Relaxed surfaces of TiTa3Nb2 (Cmmm)

Miller indices refer to the conventional cell with roughly a = 4.6 Å, b = 13.9 Å, c = 3.3 Å. A slab's termination, or an adsorbate's site, needn't be the most stable one. Unless it was free, the lattice is the bulk crystal's, which may come from another functional.

A (241) slab (28 Nb, 42 Ta and 14 Ti atoms), relaxed in PBEsol:
84
Lattice="8.0082 0 0 2.6956 15.7447 0 0 0 26.4846" pbc="T T F"
Ti 7.994 0.04 7.72
Nb 9.335 13.37 7.915
Nb 8 5.512 8.024
Ta 8.093 10.9 8.239
Ta 6.706 2.955 8.253
Ta 5.47 0.454 8.372
Ta 6.9 8.342 8.461
Ta 5.454 5.88 8.641
Ta 6.783 13.731 8.653
Nb 4.091 3.452 8.845
Nb 5.48 11.252 8.816
Ti 2.776 0.934 9.13
Ti 4.219 8.804 9.096
Nb 4.074 14.202 9.341
Nb 2.748 6.358 9.359
Ta 1.386 3.881 9.648
Ta 2.728 11.733 9.639
Ta 9.442 9.213 9.876
Ta 8.064 1.371 9.995
Ta 8.063 6.759 10.327
Ta 9.415 14.641 10.265
Nb 6.713 4.289 10.549
Nb 8.074 12.165 10.561
Ti 5.336 1.854 10.701
Ti 6.734 9.731 10.745
Nb 5.375 7.251 11.013
Nb 6.72 15.118 11.021
Ta 4.033 4.75 11.284
Ta 5.388 12.612 11.264
Ta 2.709 2.297 11.537
Ta 4.041 10.161 11.483
Ta 2.727 7.688 11.821
Ta 4.087 15.555 11.849
Nb 1.4 5.191 12.189
Nb 2.736 13.069 12.175
Ti 9.426 10.591 12.431
Ti 8.086 2.746 12.494
Nb 6.699 0.278 12.726
Nb 8.05 8.147 12.72
Ta 6.707 5.615 13.031
Ta 8.062 13.49 12.983
Ta 5.353 3.15 13.224
Ta 6.718 11.043 13.261
Ta 4.009 0.703 13.502
Ta 5.364 8.578 13.453
Nb 4.021 6.046 13.764
Nb 5.372 13.915 13.759
Ti 3.985 11.447 13.991
Ti 2.645 3.602 14.054
Nb 1.327 1.124 14.309
Nb 2.663 9.001 14.296
Ta 2.671 14.383 14.636
Ta 1.336 6.505 14.664
Ta 9.363 11.896 14.948
Ta 8.03 4.032 15.002
Ta 6.683 1.581 15.221
Ta 8.038 9.443 15.2
Nb 6.696 6.942 15.472
Nb 8.047 14.819 15.464
Ti 5.337 4.462 15.74
Ti 6.735 12.339 15.784
Nb 3.997 2.027 15.923
Nb 5.358 9.904 15.936
Ta 4.008 7.434 16.158
Ta 5.352 15.296 16.219
Ta 4.007 12.822 16.489
Ta 2.629 4.98 16.609
Ta 1.335 2.459 16.846
Ta 2.677 10.312 16.837
Nb 9.323 7.835 17.126
Nb 10.692 15.736 17.143
Ti 7.852 5.389 17.388
Ti 9.295 13.259 17.355
Nb 7.98 10.741 17.64
Nb 6.591 2.941 17.669
Ta 5.288 0.461 17.831
Ta 6.617 8.313 17.844
Ta 5.172 5.851 18.023
Ta 6.601 13.739 18.112
Ta 3.978 3.293 18.246
Ta 5.365 11.238 18.231
Nb 4.071 8.68 18.461
Nb 2.736 0.823 18.57
Ti 4.078 14.153 18.764

A (151) slab (12 Nb, 18 Ta and 6 Ti atoms), relaxed in PBEsol:
36
Lattice="5.6557 0 0 1.9084 9.6069 0 0 0 25.7726" pbc="T T F"
Ta 1.897 7.377 7.682
Nb 4.716 7.423 7.681
Ta 0.889 0.249 8.233
Ti 3.726 0.264 8.231
Nb 4.636 2.853 8.735
Ta 1.787 2.82 8.798
Nb 2.832 5.473 9.297
Ta 5.638 5.489 9.345
Ti 3.73 8.041 10.049
Ta 6.558 8.043 10.072
Nb 2.781 1.038 10.65
Ta 5.604 1.052 10.66
Nb 0.886 3.666 11.23
Ta 3.708 3.659 11.216
Ti 1.813 6.182 11.98
Ta 4.636 6.214 11.977
Nb 2.808 8.778 12.564
Ta 5.631 8.796 12.597
Ta 1.864 1.817 13.175
Nb 4.687 1.835 13.208
Ta 2.859 4.399 13.796
Ti 5.682 4.431 13.793
Nb 6.609 6.947 14.542
Ta 3.787 6.954 14.556
Nb 4.713 9.575 15.122
Ta 7.546 9.561 15.113
Ta 0.937 2.57 15.701
Ti 3.765 2.572 15.723
Ta 1.856 5.124 16.427
Nb 4.663 5.141 16.476
Nb 2.858 7.76 17.037
Ta 5.707 7.793 16.975
Ti 1.861 0.743 17.541
Ta 4.698 0.758 17.54
Nb 2.779 3.19 18.092
Ta 5.598 3.236 18.091

A (001) slab (10 Nb, 15 Ta and 5 Ti atoms), relaxed in PBEsol with the first 12 atoms held:
30
Lattice="4.6122 0 0 2.3061 6.9107 0 0 0 29.6301" pbc="T T F"
Ta 2.306 0 12.36
Nb 4.612 2.294 12.36
Nb 2.306 4.616 12.36
Ti 0 0 13.997
Ta 2.306 2.297 13.997
Ta 4.612 4.613 13.997
Ta 2.306 0 15.633
Nb 4.612 2.294 15.633
Nb 2.306 4.616 15.633
Ti 0 0 17.27
Ta 2.306 2.297 17.27
Ta 4.612 4.613 17.27
Ti 0 0 7.572
Ta 2.306 2.344 7.628
Ta 4.612 4.566 7.628
Nb 4.612 2.279 9.05
Nb 2.306 4.631 9.05
Ta 2.306 0 9.052
Ti 0 0 10.667
Ta 2.306 2.301 10.683
Ta 4.612 4.61 10.683
Ta 2.306 0 18.958
Nb 4.612 2.294 18.951
Nb 2.306 4.617 18.951
Ti 0 0 20.551
Ta 2.306 2.308 20.579
Ta 4.612 4.603 20.579
Ta 2.306 0 21.984
Nb 4.612 2.273 22.064
Nb 2.306 4.637 22.064
